Relaxed structures from a DFT study of the aqueous equilibrium C10H18N2O8²⁺ ⇌ C10H17N2O8⁺ + H⁺; ligand, in any protonation state: ethylenediaminetetraacetate

They can include metastable forms and fragments. Learned potentials proposed many of the starting structures.

A dissolved species (10 C, 18 H, 2 N and 8 O atoms, charge +2, singlet), relaxed in B3LYP-D4 in a continuum of water:
38
pbc="F F F"
O 0.182 2.583 2.499
C -0.996 2.413 2.73
O -1.649 3.2 3.57
C -1.807 1.326 2.044
N -0.887 0.372 1.35
C -0.247 -0.574 2.321
C 1.181 -0.89 1.934
O 1.735 -0.431 0.953
O 1.744 -1.707 2.801
C -1.621 -0.303 0.209
C -0.821 -1.28 -0.627
N 0.286 -0.699 -1.481
C 1.026 -1.815 -2.149
C 2.394 -1.347 -2.601
O 2.99 -2.26 -3.351
O 2.877 -0.281 -2.283
C -0.182 0.326 -2.479
C -0.055 1.775 -2.052
O -0.425 2.674 -2.774
O 0.5 1.946 -0.857
H -2.444 0.774 2.748
H -2.45 1.807 1.292
H -0.233 -0.118 3.319
H -0.849 -1.491 2.382
H -2.061 0.5 -0.393
H -2.443 -0.872 0.664
H -0.368 -2.071 -0.019
H -1.527 -1.76 -1.318
H 0.429 -2.197 -2.988
H 1.166 -2.626 -1.421
H 0.406 0.222 -3.399
H -1.229 0.116 -2.735
H 0.972 -0.26 -0.834
H 3.888 -1.962 -3.599
H 0.571 2.895 -0.635
H -0.136 0.962 0.943
H -2.583 2.949 3.696
H 2.668 -1.896 2.542

A dissolved species (10 C, 18 H, 2 N and 8 O atoms, charge +2, singlet), relaxed in B3LYP-D4 in a continuum of water:
38
pbc="F F F"
O 0.6 2.546 2.816
C -0.592 2.395 2.989
O -1.343 3.125 3.796
C -1.417 1.352 2.264
N -0.53 0.399 1.527
C 0.15 -0.558 2.47
C 1.592 -0.897 2.15
O 2.195 -1.731 2.787
O 2.11 -0.186 1.154
C -1.336 -0.277 0.436
C -0.602 -1.227 -0.487
N 0.4 -0.603 -1.441
C 1.175 -1.649 -2.183
C 0.347 -2.443 -3.172
O 1.08 -3.406 -3.714
O -0.814 -2.224 -3.444
C -0.15 0.471 -2.333
C 0.059 1.838 -1.717
O 0.567 2.013 -0.625
O -0.365 2.799 -2.513
H -2.06 0.791 2.954
H -2.055 1.871 1.535
H 0.154 -0.119 3.476
H -0.44 -1.483 2.518
H -1.845 0.521 -0.115
H -2.108 -0.868 0.947
H -0.061 -2.011 0.054
H -1.367 -1.709 -1.106
H 1.625 -2.325 -1.444
H 1.989 -1.142 -2.721
H 0.375 0.443 -3.297
H -1.217 0.296 -2.521
H 1.124 -0.151 -0.854
H 0.55 -3.906 -4.367
H -0.217 3.675 -2.104
H 0.19 0.986 1.062
H -0.807 3.822 4.223
H 3.045 -0.428 1.001

A dissolved species (10 C, 18 H, 2 N and 8 O atoms, charge +2, singlet), relaxed in B3LYP-D4 in a continuum of water:
38
pbc="F F F"
O 0.158 2.694 2.375
C -1.025 2.527 2.579
O -1.712 3.352 3.354
C -1.809 1.4 1.93
N -0.869 0.423 1.297
C -0.214 -0.451 2.323
C 1.231 -0.747 1.969
O 1.756 -0.354 0.946
O 1.915 -1.459 2.845
C -1.591 -0.332 0.199
C -0.77 -1.334 -0.585
N 0.329 -0.773 -1.462
C 1.091 -1.907 -2.073
C 2.451 -1.44 -2.548
O 3.069 -2.385 -3.238
O 2.911 -0.346 -2.296
C -0.154 0.196 -2.509
C -0.009 1.667 -2.169
O -0.38 2.526 -2.937
O 0.56 1.899 -0.992
H -2.452 0.872 2.648
H -2.443 1.836 1.145
H -0.23 0.055 3.297
H -0.788 -1.384 2.421
H -2.049 0.426 -0.446
H -2.398 -0.893 0.689
H -0.302 -2.084 0.063
H -1.464 -1.861 -1.252
H 0.502 -2.34 -2.893
H 1.244 -2.678 -1.306
H 0.412 0.034 -3.435
H -1.208 -0.018 -2.732
H 1.005 -0.293 -0.835
H 3.961 -2.084 -3.503
H 0.644 2.858 -0.822
H -0.127 1 0.854
H -2.648 3.1 3.459
H 1.403 -1.704 3.639

A dissolved species (10 C, 18 H, 2 N and 8 O atoms, charge +2, singlet), relaxed in B3LYP-D4 in a continuum of water:
38
pbc="F F F"
O -0.782 -2.047 0.256
C -0.243 -2.384 1.293
O -0.492 -3.516 1.921
C 0.811 -1.587 2.026
N 1.137 -0.282 1.371
C 2.366 0.262 2.049
C 3.004 1.488 1.423
O 2.939 1.508 0.1
O 3.575 2.317 2.098
C -0.032 0.703 1.403
C -0.306 1.374 0.072
N -1.037 0.483 -0.919
C -0.493 0.632 -2.299
C 0.873 -0.012 -2.412
O 1.42 -0.623 -1.513
O 1.384 0.157 -3.617
C -2.507 0.736 -0.851
C -3.315 -0.35 -1.531
O -4.603 -0.037 -1.539
O -2.848 -1.372 -1.986
H 0.49 -1.393 3.059
H 1.727 -2.193 2.06
H 2.103 0.484 3.089
H 3.129 -0.53 2.035
H 0.219 1.479 2.134
H -0.917 0.177 1.778
H 0.617 1.725 -0.399
H -0.938 2.251 0.25
H -1.163 0.135 -3.012
H -0.443 1.7 -2.553
H -2.722 1.718 -1.293
H -2.798 0.763 0.209
H 1.372 -0.484 0.374
H -0.896 -0.511 -0.622
H -1.163 -4.037 1.436
H -5.122 -0.755 -1.954
H 2.259 -0.275 -3.682
H 3.394 2.297 -0.254

A dissolved species (10 C, 18 H, 2 N and 8 O atoms, charge +2, singlet), relaxed in B3LYP-D4 in a continuum of water:
38
pbc="F F F"
O -1.166 1.763 0.125
C -0.327 2.586 -0.19
O -0.503 3.892 -0.144
C 1.049 2.227 -0.709
N 1.231 0.746 -0.712
C 2.362 0.319 -1.591
C 1.967 0.4 -3.052
O 0.824 0.555 -3.43
O 3.016 0.247 -3.843
C 1.392 0.19 0.696
C 0.694 -1.14 0.878
N -0.811 -1.002 1.063
C -1.546 -2.143 0.431
C -1.515 -2.134 -1.084
O -1.849 -3.096 -1.736
O -1.129 -0.969 -1.598
C -1.149 -0.858 2.512
C -2.55 -0.306 2.708
O -2.979 -0.247 3.962
O -3.245 0.086 1.796
H 1.836 2.683 -0.093
H 1.144 2.609 -1.734
H 2.601 -0.73 -1.365
H 3.243 0.935 -1.373
H 2.466 0.062 0.871
H 1.028 0.939 1.407
H 0.877 -1.807 0.027
H 1.085 -1.637 1.773
H -1.115 -3.081 0.804
H -2.6 -2.095 0.732
H -1.035 -1.836 3.002
H -0.438 -0.155 2.969
H 0.379 0.337 -1.138
H -1.124 -0.117 0.61
H -1.405 4.105 0.169
H -2.339 -0.595 4.612
H 2.739 0.258 -4.78
H -1.11 -0.996 -2.575

A dissolved species (10 C, 18 H, 2 N and 8 O atoms, charge +2, singlet), relaxed in B3LYP-D4 in a continuum of water:
38
pbc="F F F"
O -0.681 -2.05 0.027
C -0.213 -2.35 1.11
O -0.479 -3.473 1.749
C 0.757 -1.491 1.889
N 1.06 -0.222 1.163
C 2.373 0.387 1.564
C 2.55 0.811 3.009
O 1.461 0.726 3.757
O 3.626 1.207 3.401
C -0.094 0.771 1.147
C -0.259 1.43 -0.205
N -0.907 0.515 -1.238
C -0.261 0.647 -2.576
C 1.123 0.035 -2.575
O 1.626 -0.526 -1.617
O 1.709 0.171 -3.747
C -2.378 0.766 -1.293
C -3.124 -0.335 -2.023
O -4.41 -0.097 -2.251
O -2.616 -1.381 -2.36
H 0.348 -1.265 2.881
H 1.694 -2.052 2.019
H 3.159 -0.341 1.322
H 2.529 1.272 0.931
H 0.116 1.547 1.889
H -1.005 0.25 1.462
H 0.701 1.774 -0.604
H -0.904 2.31 -0.097
H -0.867 0.122 -3.325
H -0.216 1.71 -2.848
H -2.553 1.744 -1.761
H -2.756 0.801 -0.261
H 1.243 -0.489 0.169
H -0.793 -0.475 -0.92
H -1.101 -4.023 1.232
H -4.698 0.787 -1.956
H 2.596 -0.24 -3.737
H 1.646 1.027 4.669

A dissolved species with 12 outer waters (10 C, 42 H, 2 N and 20 O atoms, charge +2, singlet), relaxed in B3LYP-D4 in a continuum of water:
74
pbc="F F F"
O -0.706 -0.927 1.055
C -0.348 -1.201 2.198
O -0.774 -2.221 2.879
C 0.682 -0.391 2.954
N 1.087 0.862 2.243
C 2.283 1.431 2.956
C 3.047 2.502 2.197
O 3.12 2.284 0.913
O 3.58 3.421 2.803
C -0.054 1.873 2.149
C -0.219 2.492 0.776
N -0.895 1.571 -0.22
C -0.285 1.682 -1.579
C 1.015 0.903 -1.625
O 1.476 0.344 -0.64
O 1.549 0.883 -2.816
C -2.374 1.777 -0.229
C -3.081 0.612 -0.894
O -4.37 0.77 -0.978
O -2.456 -0.367 -1.281
H 0.306 -0.123 3.951
H 1.575 -1.019 3.078
H 1.949 1.817 3.925
H 2.991 0.608 3.123
H 0.165 2.674 2.864
H -0.976 1.382 2.48
H 0.743 2.801 0.357
H -0.844 3.388 0.871
H -0.969 1.263 -2.324
H -0.119 2.742 -1.815
H -2.606 2.723 -0.737
H -2.72 1.846 0.812
H 1.375 0.598 1.275
H -0.746 0.588 0.109
H -1.497 -2.773 2.367
H -4.846 -0.062 -1.398
H 2.398 0.29 -2.841
H 3.663 2.986 0.372
O 3.583 -0.658 -2.945
H 4.402 -0.22 -2.666
H 3.423 -1.372 -2.273
O 2.986 -2.504 -1.046
H 2 -2.615 -1.026
H 3.357 -3.397 -1.106
O -2.57 -3.617 1.758
H -3.401 -3.12 1.706
H -2.361 -3.886 0.823
O -0.497 -1.951 -3.574
H -0.48 -0.992 -3.717
H -1.447 -2.174 -3.472
O -5.576 -1.227 -1.991
H -4.89 -1.867 -2.282
H -6.089 -1.687 -1.28
O 5.346 5.27 1.666
H 5.03 6.174 1.816
H 4.721 4.692 2.159
O -3.168 -2.579 -2.671
H -2.943 -1.773 -2.15
H -2.871 -3.312 -2.089
O 0.265 -2.669 -1.054
H 0.031 -2.322 -1.953
H -0.05 -1.996 -0.423
O 4.074 -0.692 0.814
H 3.671 -1.331 0.187
H 3.668 0.16 0.59
O 4.463 3.92 -0.496
H 4.842 4.561 0.16
H 3.888 4.443 -1.076
O -1.923 -4.291 -0.782
H -1.736 -5.232 -0.922
H -1.058 -3.821 -0.895
O -7.05 -2.408 -0.001
H -7.015 -3.378 -0.004
H -6.742 -2.156 0.884

A dissolved species with 12 outer waters (10 C, 42 H, 2 N and 20 O atoms, charge +2, singlet), relaxed in B3LYP-D4 in a continuum of water:
74
pbc="F F F"
O -0.584 -1.37 0.889
C -0.224 -1.66 2.025
O -0.621 -2.706 2.685
C 0.783 -0.829 2.794
N 1.165 0.415 2.055
C 2.402 0.987 2.682
C 3.125 2.028 1.849
O 2.775 2.057 0.594
O 3.998 2.713 2.367
C 0.02 1.419 2.019
C -0.342 2.013 0.671
N -1.14 1.135 -0.266
C -1.201 1.757 -1.623
C 0.114 1.621 -2.365
O 0.977 0.833 -1.997
O 0.175 2.394 -3.409
C -2.512 0.852 0.253
C -3.092 -0.41 -0.356
O -4.178 -0.786 0.257
O -2.569 -0.983 -1.304
H 0.394 -0.556 3.785
H 1.684 -1.441 2.932
H 2.143 1.405 3.663
H 3.115 0.165 2.833
H 0.32 2.261 2.654
H -0.84 0.956 2.512
H 0.555 2.327 0.133
H -0.963 2.899 0.857
H -1.973 1.247 -2.212
H -1.486 2.811 -1.51
H -3.156 1.716 0.037
H -2.473 0.721 1.339
H 1.462 0.083 1.097
H -0.648 0.225 -0.34
H -1.287 -3.307 2.13
H -4.557 -1.703 -0.07
H 1.069 2.309 -3.959
H 3.31 2.706 0.005
O -4.831 -4.125 2.182
H -5.089 -3.544 2.915
H -5.243 -5.005 2.373
O -2.579 -3.75 -1.253
H -2.155 -4.206 -1.995
H -2.477 -2.788 -1.422
O -5.9 -6.603 2.563
H -6.866 -6.608 2.656
H -5.577 -7.053 3.36
O -5.11 -3.073 -0.336
H -4.358 -3.511 -0.792
H -5.117 -3.481 0.565
O 2.302 2.267 -4.76
H 2.588 3.19 -4.973
H 2.963 1.92 -4.112
O 3.027 4.84 -5.405
H 3.987 4.978 -5.386
H 2.676 5.494 -4.779
O 3.688 1.202 -2.638
H 2.769 1.012 -2.351
H 3.95 1.981 -2.107
O 2.504 -0.958 0.076
H 1.947 -1.521 -0.51
H 3 -0.381 -0.523
O 4.131 3.517 -1.03
H 3.681 4.319 -1.341
H 4.898 3.822 -0.474
O 5.982 3.986 0.851
H 5.33 3.607 1.48
H 6.127 4.897 1.15
O -2.18 -4.238 1.441
H -3.112 -4.188 1.768
H -2.239 -4.074 0.47
O 0.691 -2.489 -1.369
H 0.828 -3.446 -1.312
H 0.024 -2.291 -0.685

A dissolved species with 12 outer waters (10 C, 42 H, 2 N and 20 O atoms, charge +2, singlet), relaxed in B3LYP-D4 in a continuum of water:
74
pbc="F F F"
O -1.344 -1.944 0.507
C -1.238 -2.379 1.649
O -1.817 -3.458 2.087
C -0.368 -1.722 2.698
N 0.162 -0.392 2.27
C 1.211 0.023 3.259
C 2.076 1.192 2.826
O 1.913 1.545 1.589
O 2.869 1.68 3.622
C -0.945 0.646 2.138
C -1.022 1.412 0.831
N -1.681 0.719 -0.34
C -1.434 1.52 -1.583
C -0.082 1.178 -2.177
O 0.403 0.064 -2.071
O 0.473 2.172 -2.826
C -3.136 0.47 -0.121
C -3.646 -0.615 -1.049
O -4.875 -0.962 -0.78
O -2.95 -1.1 -1.931
H -0.92 -1.602 3.64
H 0.485 -2.391 2.882
H 0.725 0.25 4.217
H 1.888 -0.83 3.408
H -0.769 1.395 2.92
H -1.892 0.161 2.393
H -0.024 1.711 0.499
H -1.611 2.32 1.011
H -2.193 1.267 -2.333
H -1.52 2.585 -1.339
H -3.687 1.408 -0.275
H -3.3 0.144 0.912
H 0.683 -0.558 1.359
H -1.231 -0.21 -0.453
H -2.392 -3.926 1.355
H -5.21 -1.726 -1.382
H 1.403 1.891 -3.198
H 2.562 2.249 1.181
O 3.327 3.058 0.195
H 2.666 3.614 -0.293
H 4.043 3.66 0.535
O 2.793 1.45 -3.587
H 3.176 1.131 -2.728
H 3.352 2.192 -3.866
O -3.297 -4.649 0.402
H -3.205 -4.37 -0.552
H -3.136 -5.605 0.413
O 1.927 -1.212 0.342
H 2.461 -0.558 -0.158
H 1.533 -1.797 -0.333
O 5.207 4.654 1.262
H 6.119 4.375 1.093
H 5.032 4.423 2.211
O 4.537 3.902 3.787
H 4.03 4.577 4.264
H 3.916 3.148 3.676
O 0.344 -2.72 -1.609
H -0.346 -2.68 -0.918
H 0.284 -1.838 -2.023
O 1.383 4.399 -1.163
H 0.681 4.703 -0.567
H 0.958 3.723 -1.724
O -5.724 -2.914 -2.247
H -4.932 -3.49 -2.341
H -6.381 -3.449 -1.775
O -0.73 -4.735 -3.162
H -0.255 -4.009 -2.687
H -0.584 -4.562 -4.104
O 3.591 0.63 -1.107
H 3.607 1.5 -0.64
H 4.499 0.295 -1.054
O -3.135 -3.87 -2.17
H -2.34 -4.26 -2.611
H -2.966 -2.904 -2.152
